Relaxed crystal structures

TaSe2 (P63/mmc), relaxed in PBE:
{"group": "P6_3/mmc", "cell": {"a": 3.471, "c": 14.316}, "sites": [["Ta", "2b", 0, 0, 0.25], ["Se", "4f", "1/3", "2/3", 0.1329]]}

TaSe2 (P-3m1), relaxed in PBE:
{"group": "P-3m1", "cell": {"a": 3.495, "c": 6.911}, "sites": [["Ta", "1a", 0, 0, 0], ["Se", "2d", "1/3", "2/3", 0.2397]]}

TaSe2 (P63/mmc), relaxed in PBE:
{"group": "P6_3/mmc", "cell": {"a": 3.485, "c": 27.268}, "sites": [["Ta", "2a", 0, 0, 0], ["Ta", "2b", 0, 0, 0.25], ["Se", "4f", "1/3", "2/3", 0.0609], ["Se", "4f", "2/3", "1/3", 0.1888]]}

TaSe2 (C2/m), relaxed in PBE:
{"group": "C2/m", "cell": {"a": 14.8, "b": 3.418, "c": 8.917, "beta": 136.99}, "sites": [["Ta", "4i", 0.1332, 0, 0.2203], ["Se", "4i", 0.4341, 0, 0.0784], ["Se", "4i", 0.1712, 0, 0.5605]]}

TaSe2 (Pnnm), relaxed in PBE:
{"group": "Pnnm", "cell": {"a": 11.599, "b": 6.557, "c": 3.39}, "sites": [["Ta", "4g", 0.1264, 0.992, 0], ["Se", "4g", 0.0149, 0.2323, 0.5], ["Se", "4g", 0.2856, 0.1083, 0.5]]}

TaSe2 (Pnnm), relaxed in PBE:
{"group": "Pnnm", "cell": {"a": 5.943, "b": 6.568, "c": 3.477}, "sites": [["Ta", "2a", 0, 0, 0], ["Se", "4g", 0.2406, 0.335, 0]]}

TaSe2 (P6322), relaxed in PBE:
{"group": "P6_322", "cell": {"a": 6.317, "c": 12.539}, "sites": [["Ta", "2c", "1/3", "2/3", 0.25], ["Ta", "4f", "1/3", "2/3", 1.0108], ["Se", "12i", 0.3422, 0.0028, 0.1275]]}

HfSe2 (P6322), no spin, relaxed in PBE:
{"group": "P6_322", "cell": {"a": 6.622, "c": 13.369}, "sites": [["Hf", "2c", "1/3", "2/3", 0.25], ["Hf", "4f", "1/3", "2/3", 0.9928], ["Se", "12i", 0.3558, -0.0104, 0.1242]]}

TaSe2 (Pnma), relaxed in PBE:
{"group": "Pnma", "cell": {"a": 7.201, "b": 3.56, "c": 9.195}, "sites": [["Ta", "4c", 0.2515, 0.25, 0.0891], ["Se", "4c", 0.3717, 0.25, 0.3961], ["Se", "4c", 0.0144, 0.75, 0.3597]]}

TaSe2 (Imm2), relaxed in PBE:
{"group": "Imm2", "cell": {"a": 11.765, "b": 3.379, "c": 6.567}, "sites": [["Ta", "4c", 0.1239, 0, 0], ["Se", "2b", 0, 0.5, 0.7635], ["Se", "2b", 0, 0.5, 0.236], ["Se", "4c", 0.2203, 0, 0.6237]]}
